Relaxed structures from a DFT study of the intrinsic stacking fault on (111) in a random zinc-blende Ga0.25Al0.75P alloy

They can include metastable forms and reference structures, such as a clean host or a free molecule. Learned potentials proposed many of the starting structures, and made any amorphous part.

The alloy (54 Al, 18 Ga and 72 P atoms), relaxed in r2SCAN:
144
Lattice="11.6093 -6.7027 0 0 13.4053 0 -1.9349 1.1171 18.9806" pbc="T T T"
Al 7.741 -4.465 0.404
Al 5.808 -1.114 0.406
Ga 9.676 -1.108 0.417
Al 0.002 2.237 0.406
Al 3.873 2.236 0.405
Ga 7.74 2.234 0.414
Al 1.931 5.585 0.411
Al 5.807 5.581 0.406
Al 9.675 5.582 0.408
Ga -0.004 8.933 0.412
Al 3.868 8.935 0.402
Al 1.933 12.287 0.405
P 7.741 -4.468 2.783
P 5.804 -1.117 2.785
P 9.676 -1.113 2.791
P 0.008 2.238 2.785
P 3.869 2.239 2.786
P 7.733 2.237 2.788
P 1.932 5.583 2.789
P 5.804 5.581 2.786
P 9.677 5.587 2.787
P -0.002 8.932 2.787
P 3.87 8.932 2.782
P 1.934 12.287 2.785
Al 5.804 -3.352 3.573
Al 9.68 -3.351 3.572
Al 0.003 0.005 3.574
Al 3.868 0.003 3.574
Al 7.738 0.003 3.571
Ga 1.939 3.354 3.585
Ga 5.799 3.352 3.582
Al 9.671 3.351 3.571
Ga 0.001 6.701 3.579
Al 3.868 6.696 3.574
Al 7.74 6.702 3.574
Al 1.935 10.05 3.571
P 9.676 -3.351 5.943
P 0.001 0.003 5.944
P 3.866 0 5.945
P 7.737 0.001 5.942
P 1.937 3.352 5.949
P 5.804 3.353 5.948
P 9.672 3.353 5.942
P -0.001 6.702 5.947
P 3.871 6.699 5.943
P 7.741 6.706 5.945
P 1.933 10.052 5.943
P 5.802 10.053 5.944
Ga 9.678 -5.584 6.733
Al 7.739 -2.236 6.731
Ga 1.934 1.12 6.733
Al 5.8 1.118 6.733
Al 9.673 1.118 6.732
Al 0.001 4.467 6.734
Ga 3.869 4.467 6.735
Al 7.738 4.473 6.734
Al 1.937 7.816 6.734
Al 5.804 7.817 6.736
Al -0.001 11.173 6.732
Al 3.866 11.17 6.735
P 9.676 -5.584 9.103
P 7.741 -2.236 9.102
P 1.938 1.117 9.102
P 5.805 1.118 9.104
P 9.676 1.118 9.104
P 0.006 4.469 9.104
P 3.871 4.468 9.102
P 7.738 4.47 9.104
P 1.937 7.817 9.104
P 5.804 7.818 9.106
P 0 11.17 9.102
P 3.87 11.167 9.105
Al 1.934 -1.118 9.892
Al 5.805 -1.119 9.892
Al 9.678 -1.117 9.892
Al 0.005 2.234 9.892
Al 3.87 2.237 9.892
Al 7.738 2.237 9.895
Ga 1.942 5.585 9.892
Ga 5.8 5.585 9.892
Al 9.675 5.587 9.891
Al 0.003 8.936 9.894
Ga 3.87 8.931 9.894
Al 7.739 8.936 9.893
P 7.739 -4.469 12.264
P 1.934 -1.113 12.262
P 5.802 -1.116 12.262
P 9.673 -1.117 12.262
P 0.002 2.234 12.264
P 3.867 2.236 12.263
P 7.737 2.238 12.265
P 1.934 5.584 12.26
P 5.804 5.585 12.26
P 9.676 5.589 12.261
P -0.001 8.938 12.264
P 3.867 8.936 12.264
Al -0.001 6.701 13.049
Al 3.868 6.697 13.048
Al 7.74 6.701 13.05
Al 5.802 -3.351 13.051
Al 9.676 -3.352 13.053
Ga 0.001 0.002 13.054
Al 3.868 0.002 13.054
Al 7.737 0.003 13.052
Ga 1.937 3.352 13.05
Ga 5.798 3.355 13.05
Al 9.674 3.355 13.053
Al 1.933 10.058 13.051
P 9.675 -3.354 15.422
P 0.002 -0.001 15.422
P 3.873 0 15.422
P 7.74 0.002 15.422
P 1.936 3.35 15.419
P 5.805 3.351 15.419
P 9.675 3.352 15.422
P 0.001 6.703 15.42
P 3.869 6.701 15.419
P 7.738 6.7 15.42
P 1.937 10.053 15.422
P 5.803 10.052 15.422
Ga 3.868 -2.234 16.215
Al 7.738 -2.231 16.218
Al 1.938 1.115 16.214
Al 5.806 1.118 16.217
Al 9.675 1.119 16.218
Al 0.003 4.469 16.214
Ga 3.872 4.465 16.212
Al 7.739 4.467 16.217
Al 1.935 7.818 16.218
Al 5.803 7.817 16.217
Al 9.674 7.816 16.214
Ga 0.002 11.171 16.215
P 3.869 -2.232 18.593
P 7.741 -2.226 18.596
P 1.935 1.117 18.592
P 5.809 1.121 18.596
P 9.673 1.118 18.596
P 0.002 4.47 18.593
P 3.874 4.465 18.591
P 7.738 4.464 18.596
P 1.934 7.816 18.595
P 5.806 7.819 18.594
P 9.672 7.819 18.593
P -0.005 11.168 18.593

The alloy (54 Al, 18 Ga and 72 P atoms), relaxed in r2SCAN:
144
Lattice="11.6093 -6.7027 0 0 13.4053 0 0 -2.2342 18.9829" pbc="T T T"
Al 7.74 -4.466 0.405
Al 1.936 -1.113 0.405
Al 5.807 -1.116 0.405
Ga 9.679 -1.119 0.416
Ga 0.002 2.242 0.416
Al 3.868 2.234 0.408
Al 7.742 2.23 0.405
Ga 1.929 5.58 0.417
Al 5.801 5.581 0.403
Al 9.675 5.589 0.405
Al 0.001 8.935 0.404
Al 3.866 8.936 0.401
P 7.738 -4.467 2.783
P 1.943 -1.113 2.784
P 5.804 -1.114 2.785
P 9.669 -1.114 2.79
P 0.002 2.238 2.79
P 3.867 2.231 2.787
P 7.739 2.231 2.784
P 1.932 5.58 2.79
P 5.805 5.578 2.782
P 9.677 5.587 2.783
P 0.004 8.939 2.783
P 3.869 8.936 2.781
Al 5.802 -3.348 3.574
Al 9.672 -3.349 3.571
Al 0.006 0 3.571
Ga 3.875 0.002 3.584
Ga 7.734 0.001 3.581
Al 11.607 0.001 3.571
Ga 1.937 3.347 3.579
Al 5.803 3.343 3.575
Al 9.676 3.35 3.572
Al 3.871 6.699 3.569
Al 7.739 6.701 3.57
Al 1.938 10.059 3.572
P 5.802 -3.353 5.944
P 9.673 -3.351 5.942
P 0.003 0 5.942
P 3.872 0 5.949
P 7.739 0.001 5.947
P 11.607 0.001 5.943
P 1.934 3.349 5.948
P 5.806 3.347 5.944
P 9.677 3.353 5.943
P 3.868 6.699 5.941
P 7.738 6.701 5.942
P 1.937 10.056 5.942
Al 9.674 -5.588 6.731
Ga 3.869 -2.232 6.731
Al 7.735 -2.234 6.733
Al 11.608 -2.234 6.733
Al 1.937 1.114 6.735
Ga 5.805 1.115 6.735
Al 9.673 1.122 6.734
Al 3.873 4.464 6.734
Al 7.739 4.465 6.734
Al 1.935 7.821 6.732
Al 5.802 7.817 6.733
Ga 0.004 11.172 6.732
P 9.675 -5.585 9.102
P 3.872 -2.232 9.102
P 7.739 -2.232 9.104
P 1.939 1.12 9.105
P 5.805 1.118 9.102
P 9.672 1.121 9.104
P 0 4.471 9.105
P 3.869 4.467 9.104
P 7.739 4.469 9.104
P 1.934 7.82 9.102
P 5.803 7.818 9.104
P 0.001 11.175 9.102
Al 7.738 -4.47 9.892
Al 1.939 -1.116 9.891
Al 5.804 -1.114 9.893
Al 9.672 -1.113 9.896
Al 0.002 2.235 9.893
Ga 3.876 2.235 9.893
Ga 7.734 2.236 9.892
Al 1.937 5.586 9.895
Ga 5.804 5.581 9.892
Al 9.673 5.586 9.892
Al 0 8.941 9.89
Al 3.868 8.937 9.89
P 7.738 -4.468 12.262
P 1.938 -1.118 12.264
P 5.803 -1.117 12.263
P 9.673 -1.115 12.266
P 0 2.233 12.264
P 3.87 2.23 12.261
P 7.74 2.232 12.26
P 1.935 5.584 12.265
P 5.803 5.582 12.262
P 9.675 5.584 12.263
P 0.002 8.938 12.261
P 3.869 8.939 12.261
Al 5.805 3.345 13.047
Al 9.676 3.349 13.05
Al 5.803 -3.351 13.054
Al 9.672 -3.35 13.054
Al 0.002 -0.002 13.055
Ga 3.872 -0.001 13.052
Ga 7.734 0.002 13.051
Al 1.936 3.348 13.052
Al 0.001 6.706 13.054
Al 3.869 6.706 13.05
Al 7.738 6.702 13.05
Ga 1.936 10.055 13.054
P 5.805 -3.351 15.422
P 9.675 -3.349 15.424
P 0.001 0.001 15.425
P 3.869 0 15.421
P 7.74 0 15.421
P 1.937 3.352 15.423
P 5.803 3.351 15.419
P 9.673 3.353 15.42
P 0.001 6.703 15.423
P 3.871 6.701 15.421
P 7.737 6.703 15.422
P 1.935 10.056 15.421
Al 9.673 -5.583 16.22
Al 3.872 -2.236 16.215
Al 7.739 -2.235 16.219
Al 1.935 1.119 16.22
Ga 5.805 1.115 16.211
Al 9.675 1.12 16.216
Al 0.003 4.468 16.221
Al 3.869 4.467 16.221
Al 7.736 4.468 16.217
Ga 1.938 7.823 16.212
Ga 5.802 7.82 16.216
Al -0.001 11.171 16.218
P 9.677 -5.583 18.598
P 3.871 -2.233 18.592
P 7.745 -2.238 18.596
P 1.934 1.118 18.599
P 5.804 1.112 18.591
P 9.675 1.118 18.593
P 0.001 4.465 18.598
P 3.863 4.464 18.597
P 7.737 4.469 18.594
P 1.933 7.823 18.59
P 5.804 7.82 18.593
P 0 11.179 18.596

The alloy (54 Al, 18 Ga and 72 P atoms), relaxed in r2SCAN:
144
Lattice="11.6093 -6.7027 0 0 13.4053 0 1.9349 1.1171 18.9805" pbc="T T T"
Al 11.611 -4.467 0.404
Al 5.801 -1.117 0.405
Al 9.676 -1.114 0.408
Al 3.872 2.239 0.405
Al 7.74 2.238 0.405
Ga 11.615 2.233 0.413
Ga 1.937 5.593 0.418
Al 5.8 5.584 0.408
Al 9.676 5.58 0.408
Ga 3.865 8.933 0.411
Al 7.736 8.934 0.404
Al 1.936 12.286 0.407
P 11.612 -4.468 2.783
P 5.804 -1.118 2.784
P 9.674 -1.115 2.786
P 3.878 2.238 2.785
P 7.738 2.239 2.786
P 11.605 2.237 2.788
P 1.937 5.589 2.792
P 5.802 5.582 2.788
P 9.674 5.582 2.787
P 3.868 8.932 2.786
P 7.74 8.932 2.784
P 1.938 12.289 2.785
Al 9.675 -3.352 3.572
Al 3.873 0.005 3.573
Al 7.737 0.004 3.574
Al 11.608 0.003 3.572
Al 1.941 3.351 3.572
Ga 5.809 3.354 3.586
Ga 9.67 3.352 3.58
Ga 3.871 6.7 3.578
Al 7.738 6.696 3.574
Al 11.611 6.701 3.574
Al 1.933 10.053 3.572
Al 5.805 10.05 3.571
P 9.673 -3.352 5.944
P 3.872 0.003 5.943
P 7.737 0 5.945
P 11.609 0.001 5.943
P 1.938 3.352 5.943
P 5.808 3.352 5.95
P 9.675 3.353 5.947
P 3.871 6.702 5.946
P 7.741 6.699 5.944
P 11.612 6.706 5.945
P 1.934 10.056 5.943
P 5.804 10.052 5.942
Al 7.737 -2.235 6.734
Al 11.61 -2.236 6.732
Ga 1.939 1.118 6.734
Ga 5.805 1.12 6.733
Al 9.671 1.119 6.733
Al 3.872 4.467 6.735
Ga 7.74 4.467 6.735
Al 11.609 4.473 6.734
Al 1.934 7.821 6.732
Al 5.808 7.816 6.734
Al 9.674 7.817 6.736
Al 3.87 11.173 6.733
P 7.737 -2.238 9.105
P 11.609 -2.236 9.102
P 1.934 1.119 9.104
P 5.806 1.117 9.103
P 9.672 1.118 9.104
P 3.873 4.469 9.104
P 7.739 4.468 9.102
P 11.605 4.47 9.104
P 1.934 7.82 9.104
P 5.804 7.817 9.104
P 9.672 7.818 9.105
P 3.868 11.17 9.102
Al 11.607 -4.47 9.893
Al 5.802 -1.118 9.891
Al 9.673 -1.119 9.892
Al 3.873 2.234 9.892
Al 7.738 2.237 9.893
Al 11.606 2.237 9.895
Al 1.936 5.585 9.892
Ga 5.81 5.585 9.892
Ga 9.668 5.585 9.892
Al 3.871 8.936 9.894
Ga 7.738 8.931 9.893
Al 1.933 12.29 9.891
P 11.611 -4.469 12.264
P 5.806 -1.113 12.262
P 9.674 -1.115 12.263
P 3.874 2.233 12.264
P 7.739 2.236 12.263
P 11.609 2.238 12.265
P 1.936 5.586 12.262
P 5.806 5.583 12.26
P 9.676 5.585 12.26
P 3.871 8.937 12.264
P 7.74 8.936 12.263
P 1.938 12.291 12.261
Al 3.871 6.701 13.049
Al 7.74 6.698 13.047
Al 11.611 6.701 13.05
Al 9.673 -3.351 13.051
Ga 3.872 0.001 13.054
Al 7.739 0.002 13.054
Al 11.609 0.003 13.052
Al 1.938 3.351 13.053
Ga 5.808 3.352 13.051
Ga 9.67 3.355 13.05
Al 1.937 10.058 13.053
Al 5.805 10.058 13.051
P 9.67 -3.353 15.422
P 3.87 -0.003 15.422
P 7.739 -0.002 15.423
P 11.61 0.003 15.422
P 1.936 3.349 15.423
P 5.803 3.35 15.419
P 9.674 3.352 15.419
P 3.87 6.703 15.42
P 7.736 6.703 15.418
P 11.606 6.702 15.42
P 1.936 10.054 15.423
P 5.805 10.052 15.421
Ga 7.734 -2.236 16.218
Al 11.606 -2.234 16.216
Al 1.934 1.113 16.214
Al 5.806 1.114 16.213
Al 9.672 1.117 16.215
Al 3.871 4.472 16.217
Ga 7.738 4.467 16.209
Al 11.61 4.468 16.216
Al 1.939 7.822 16.218
Al 5.802 7.819 16.219
Al 9.67 7.817 16.217
Ga 3.873 11.169 16.217
P 7.734 -2.237 18.595
P 11.608 -2.232 18.594
P 1.936 1.115 18.593
P 5.802 1.119 18.591
P 9.674 1.118 18.594
P 3.871 4.477 18.595
P 7.74 4.47 18.589
P 11.615 4.464 18.594
P 1.94 7.821 18.597
P 5.802 7.821 18.596
P 9.673 7.815 18.595
P 3.871 11.168 18.594

The alloy (54 Al, 18 Ga and 72 P atoms), relaxed in r2SCAN:
144
Lattice="11.6093 -6.7027 0 0 13.4053 0 0 -2.2342 18.9806" pbc="T T T"
Al 9.678 -5.584 0.396
Al 3.871 -2.233 0.393
Al 7.743 -2.229 0.396
Al 1.937 1.119 0.398
Al 5.805 1.117 0.394
Ga 9.675 1.115 0.398
Ga 0.003 4.472 0.397
Al 3.866 4.468 0.395
Al 7.738 4.465 0.394
Ga 1.932 7.82 0.393
Al 5.803 7.822 0.395
Al 0 11.167 0.394
P 9.678 -5.585 2.774
P 3.869 -2.229 2.773
P 7.74 -2.23 2.774
P 1.942 1.117 2.777
P 5.804 1.115 2.774
P 9.669 1.114 2.774
P 0.004 4.466 2.773
P 3.868 4.465 2.773
P 7.735 4.466 2.772
P 1.934 7.823 2.771
P 5.804 7.823 2.773
P 0.001 11.17 2.772
Al 5.803 -3.345 3.568
Al 9.676 -3.349 3.565
Al 0.005 -0.001 3.569
Ga 3.876 0.001 3.577
Ga 7.734 0.002 3.574
Ga 1.936 3.349 3.572
Al 5.802 3.345 3.569
Al 9.674 3.351 3.566
Al -0.001 6.702 3.561
Al 3.867 6.701 3.564
Al 7.74 6.702 3.565
Al 1.936 10.059 3.566
P 9.673 -3.351 5.943
P 5.8 -3.35 5.947
P 0.003 -0.004 5.947
P 7.737 0.003 5.949
P 11.607 0.002 5.942
P 1.935 3.349 5.948
P 5.805 3.344 5.946
P 9.678 3.355 5.946
P 3.867 6.701 5.944
P 7.737 6.701 5.945
P 1.936 10.058 5.946
P 3.874 -0.001 5.951
Al 9.675 -5.589 6.731
Ga 3.869 -2.231 6.739
Al 7.735 -2.233 6.732
Al 11.608 -2.233 6.732
Al 1.938 1.114 6.734
Ga 5.804 1.114 6.742
Al 9.673 1.122 6.733
Al 3.872 4.464 6.733
Al 7.739 4.465 6.735
Al 1.934 7.822 6.733
Al 5.801 7.819 6.733
Ga 0.004 11.171 6.741
P 9.675 -5.587 9.102
P 3.872 -2.234 9.106
P 7.739 -2.234 9.103
P 1.939 1.117 9.104
P 5.805 1.117 9.107
P 9.672 1.119 9.104
P 0 4.47 9.104
P 3.87 4.466 9.104
P 7.738 4.467 9.105
P 1.934 7.818 9.103
P 5.803 7.816 9.104
P 0 11.172 9.109
Al 7.738 -4.471 9.892
Al 1.939 -1.116 9.894
Al 5.805 -1.115 9.895
Al 9.672 -1.114 9.895
Al 0.002 2.234 9.892
Ga 3.875 2.234 9.894
Ga 7.735 2.235 9.894
Al 1.937 5.584 9.895
Ga 5.804 5.58 9.894
Al 9.672 5.585 9.894
Al -0.001 8.938 9.894
Al 3.868 8.935 9.892
P 7.738 -4.466 12.263
P 1.938 -1.117 12.265
P 5.804 -1.115 12.264
P 9.673 -1.112 12.266
P 0 2.236 12.262
P 3.869 2.233 12.262
P 7.74 2.235 12.261
P 1.935 5.587 12.265
P 5.804 5.585 12.264
P 9.675 5.586 12.265
P 0.002 8.94 12.264
P 3.87 8.941 12.263
Al 5.804 3.347 13.049
Al 5.803 -3.349 13.055
Al 9.673 -3.348 13.053
Al 0.002 0 13.053
Ga 3.872 0.001 13.052
Ga 7.734 0.004 13.051
Al 1.935 3.35 13.051
Al 9.676 3.35 13.052
Al 0.001 6.707 13.055
Al 3.869 6.707 13.052
Al 7.738 6.704 13.052
Ga 1.937 10.056 13.055
P 5.806 -3.354 15.424
P 9.675 -3.35 15.424
P 0 -0.003 15.423
P 3.87 -0.002 15.421
P 7.739 -0.001 15.42
P 5.803 3.35 15.421
P 9.673 3.349 15.423
P 1.936 3.351 15.423
P 0.002 6.702 15.425
P 3.871 6.7 15.422
P 7.737 6.7 15.424
P 1.936 10.052 15.423
Al 9.674 -5.585 16.213
Al 3.872 -2.237 16.208
Al 7.739 -2.234 16.211
Al 1.935 1.117 16.211
Ga 5.804 1.114 16.206
Al 9.674 1.115 16.212
Al 0.002 4.468 16.214
Al 3.869 4.467 16.215
Al 7.737 4.466 16.213
Ga 1.939 7.819 16.211
Ga 5.802 7.818 16.212
Al 0 11.167 16.21
P 9.676 -5.583 18.583
P 3.869 -2.233 18.579
P 7.741 -2.231 18.581
P 1.934 1.118 18.581
P 5.802 1.117 18.578
P 9.674 1.114 18.582
P -0.001 4.469 18.584
P 3.868 4.469 18.583
P 7.74 4.469 18.583
P 1.936 7.819 18.58
P 5.807 7.822 18.581
P 0.003 11.169 18.581

The alloy (54 Al, 18 Ga and 72 P atoms), relaxed in r2SCAN:
144
Lattice="11.6093 -6.7027 0 0 13.4053 0 1.9349 1.1171 18.9806" pbc="T T T"
Al 7.742 -2.231 0.394
Ga 11.611 -2.23 0.395
Al 1.933 1.117 0.396
Al 5.805 1.122 0.395
Ga 9.677 1.118 0.398
Al 3.869 4.471 0.397
Al 7.737 4.463 0.394
Al 11.606 4.462 0.396
Ga 1.933 7.818 0.395
Al 5.801 7.818 0.396
Al 9.676 7.819 0.396
Al 3.87 11.169 0.392
P 7.738 -2.232 2.772
P 11.611 -2.233 2.772
P 1.934 1.117 2.774
P 5.803 1.126 2.774
P 9.674 1.121 2.774
P 3.876 4.468 2.776
P 7.738 4.463 2.774
P 11.605 4.464 2.774
P 1.939 7.817 2.772
P 5.803 7.816 2.774
P 9.673 7.817 2.774
P 3.869 11.173 2.772
Al 9.674 -3.351 3.564
Al 3.871 0.005 3.567
Al 7.736 0.006 3.566
Al 11.611 0.002 3.561
Al 1.938 3.352 3.566
Ga 5.809 3.354 3.58
Ga 9.668 3.351 3.574
Ga 3.871 6.7 3.571
Al 7.738 6.696 3.568
Al 11.609 6.7 3.568
Al 1.934 10.052 3.565
Al 5.803 10.051 3.567
P 9.673 -3.352 5.945
P 3.871 0.005 5.946
P 7.734 0.002 5.945
P 11.608 0 5.941
P 1.936 3.349 5.946
P 9.672 3.354 5.949
P 3.87 6.701 5.948
P 7.741 6.695 5.945
P 11.614 6.706 5.947
P 1.934 10.055 5.944
P 5.804 10.052 5.946
P 5.808 3.351 5.952
Al 7.737 -2.234 6.733
Al 11.61 -2.236 6.732
Ga 1.94 1.118 6.741
Ga 5.804 1.121 6.74
Al 9.67 1.119 6.732
Al 3.871 4.466 6.734
Ga 7.74 4.466 6.742
Al 11.608 4.473 6.733
Al 1.933 7.82 6.732
Al 5.808 7.815 6.733
Al 9.674 7.817 6.734
Al 3.87 11.174 6.733
P 7.739 -2.237 9.104
P 11.61 -2.234 9.102
P 1.936 1.12 9.109
P 5.807 1.118 9.107
P 9.674 1.118 9.104
P 3.875 4.47 9.104
P 7.741 4.469 9.107
P 11.607 4.471 9.104
P 1.936 7.822 9.104
P 5.806 7.818 9.104
P 9.674 7.819 9.105
P 3.869 11.171 9.103
Al 11.607 -4.468 9.894
Al 5.804 -1.118 9.893
Al 9.674 -1.119 9.893
Al 3.874 2.236 9.894
Al 7.741 2.237 9.895
Al 11.607 2.238 9.895
Al 1.938 5.586 9.892
Ga 5.81 5.586 9.894
Ga 9.67 5.587 9.893
Al 3.872 8.937 9.894
Ga 7.739 8.932 9.893
Al 1.934 12.29 9.893
P 11.609 -4.47 12.265
P 5.804 -1.115 12.263
P 9.672 -1.116 12.264
P 3.871 2.232 12.265
P 7.737 2.234 12.264
P 11.607 2.237 12.266
P 1.933 5.585 12.263
P 5.803 5.583 12.261
P 9.674 5.584 12.261
P 3.869 8.936 12.265
P 7.737 8.935 12.264
P 1.936 12.289 12.263
Al 7.738 6.697 13.048
Al 9.672 -3.351 13.052
Ga 3.871 0 13.056
Al 7.738 0.001 13.056
Al 11.607 0.002 13.053
Al 1.937 3.35 13.054
Ga 5.806 3.351 13.052
Ga 9.669 3.354 13.051
Al 3.869 6.7 13.051
Al 11.61 6.7 13.052
Al 1.935 10.057 13.055
Al 5.803 10.057 13.052
P 9.673 -3.352 15.424
P 3.872 0 15.423
P 7.742 -0.001 15.425
P 11.611 0.003 15.424
P 1.937 3.351 15.423
P 5.806 3.351 15.421
P 9.675 3.352 15.42
P 3.871 6.704 15.423
P 7.739 6.703 15.42
P 11.609 6.703 15.422
P 1.938 10.055 15.425
P 5.807 10.054 15.422
Ga 7.738 -2.235 16.212
Al 11.61 -2.233 16.213
Al 1.936 1.115 16.21
Al 5.808 1.115 16.209
Al 9.675 1.119 16.212
Al 3.872 4.47 16.212
Ga 7.74 4.467 16.205
Al 11.61 4.468 16.211
Al 1.938 7.822 16.213
Al 5.805 7.82 16.214
Al 9.672 7.818 16.213
Ga 3.874 11.171 16.212
P 7.742 -2.235 18.581
P 11.611 -2.234 18.583
P 1.936 1.113 18.581
P 5.805 1.117 18.58
P 9.676 1.12 18.582
P 3.87 4.469 18.582
P 7.736 4.469 18.576
P 11.607 4.466 18.581
P 1.934 7.821 18.583
P 5.802 7.819 18.582
P 9.673 7.818 18.582
P 3.869 11.169 18.581

The alloy (54 Al, 18 Ga and 72 P atoms), relaxed in r2SCAN:
144
Lattice="11.6093 -6.7027 0 0 13.4053 0 -1.9349 1.1171 18.9804" pbc="T T T"
Al 9.678 -5.586 0.395
Al 3.871 -2.236 0.392
Al 7.744 -2.232 0.394
Al 1.934 1.12 0.398
Al 5.807 1.121 0.395
Ga 9.68 1.114 0.398
Ga 0.005 4.473 0.4
Al 3.867 4.467 0.395
Al 7.737 4.464 0.395
Ga 1.931 7.818 0.395
Al 5.803 7.819 0.395
Al 0 11.166 0.395
P 9.675 -5.586 2.774
P 3.869 -2.233 2.771
P 7.741 -2.234 2.773
P 1.934 1.124 2.776
P 5.806 1.123 2.774
P 9.679 1.115 2.774
P 0.005 4.469 2.775
P 3.869 4.464 2.774
P 7.733 4.464 2.774
P 1.934 7.817 2.772
P 5.802 7.818 2.773
P 0 11.174 2.773
Al 9.677 -3.352 3.567
Al 0.002 0.006 3.568
Al 3.869 0.006 3.567
Al 7.741 0.002 3.565
Ga 1.938 3.355 3.576
Ga 5.798 3.353 3.578
Al 9.674 3.35 3.565
Ga 0.003 6.7 3.566
Al 3.867 6.696 3.566
Al 7.739 6.701 3.567
Al 1.933 10.052 3.565
Al 5.804 10.053 3.567
P 9.677 -3.354 5.946
P 0.001 0.005 5.947
P 3.864 0.001 5.946
P 7.738 0.001 5.943
P 1.938 3.351 5.95
P 9.673 3.353 5.944
P 0 6.701 5.945
P 3.87 6.696 5.944
P 7.744 6.707 5.947
P 1.934 10.051 5.945
P 5.802 10.053 5.946
P 5.802 3.354 5.952
Ga 9.679 -5.585 6.742
Al 7.74 -2.236 6.731
Ga 1.934 1.121 6.739
Al 5.799 1.118 6.733
Al 9.673 1.118 6.731
Al 0.002 4.467 6.734
Ga 3.868 4.466 6.742
Al 7.738 4.474 6.734
Al 1.937 7.815 6.733
Al 5.803 7.816 6.734
Al 0 11.173 6.732
Al 3.866 11.171 6.734
P 9.674 -5.583 9.109
P 7.739 -2.235 9.102
P 1.936 1.119 9.106
P 5.803 1.119 9.104
P 9.674 1.119 9.104
P 0.004 4.47 9.104
P 3.869 4.469 9.107
P 7.736 4.472 9.104
P 1.934 7.818 9.104
P 5.802 7.819 9.105
P -0.002 11.171 9.103
P 3.868 11.169 9.105
Al 5.803 -1.119 9.893
Al 9.676 -1.117 9.892
Al 0.004 2.236 9.894
Al 3.87 2.237 9.895
Al 7.737 2.238 9.895
Ga 1.94 5.586 9.894
Ga 5.8 5.587 9.894
Al 9.673 5.587 9.893
Al 0.001 8.936 9.895
Ga 3.868 8.932 9.893
Al 7.736 8.937 9.894
Al 1.933 12.287 9.893
P 7.741 -4.47 12.265
P 1.936 -1.115 12.263
P 5.804 -1.117 12.263
P 9.675 -1.118 12.262
P 0.004 2.232 12.265
P 3.87 2.235 12.265
P 7.739 2.237 12.265
P 1.936 5.583 12.262
P 5.806 5.584 12.261
P 9.678 5.587 12.264
P 0.001 8.936 12.265
P 3.87 8.935 12.264
Al 3.87 6.697 13.049
Al 5.804 -3.351 13.052
Al 9.678 -3.353 13.053
Ga 0.002 0 13.056
Al 3.869 0.001 13.056
Al 7.739 0.002 13.053
Ga 1.938 3.351 13.052
Ga 5.8 3.354 13.051
Al 9.676 3.354 13.055
Al 0.001 6.7 13.051
Al 7.742 6.7 13.052
Al 1.935 10.057 13.052
P 9.674 -3.352 15.422
P 0 0 15.423
P 3.87 -0.001 15.425
P 7.739 0.003 15.424
P 1.934 3.351 15.421
P 5.804 3.352 15.42
P 9.675 3.353 15.425
P 0 6.704 15.422
P 3.867 6.703 15.42
P 7.737 6.702 15.423
P 1.935 10.053 15.422
P 5.801 10.054 15.424
Al 7.739 -2.232 16.213
Al 1.936 1.116 16.21
Al 5.804 1.119 16.212
Al 9.676 1.119 16.213
Al -0.001 4.47 16.211
Ga 3.869 4.467 16.205
Al 7.739 4.468 16.212
Al 1.933 7.82 16.215
Al 5.801 7.818 16.213
Al 9.674 7.817 16.21
Ga 0.003 11.171 16.211
Ga 3.866 11.171 16.212
P 3.873 -2.235 18.581
P 7.744 -2.233 18.583
P 1.935 1.118 18.58
P 5.807 1.119 18.582
P 9.675 1.116 18.583
P 0 4.469 18.581
P 3.868 4.469 18.576
P 7.739 4.465 18.582
P 1.933 7.819 18.583
P 5.806 7.818 18.582
P 9.677 7.816 18.581
P 0.001 11.168 18.58
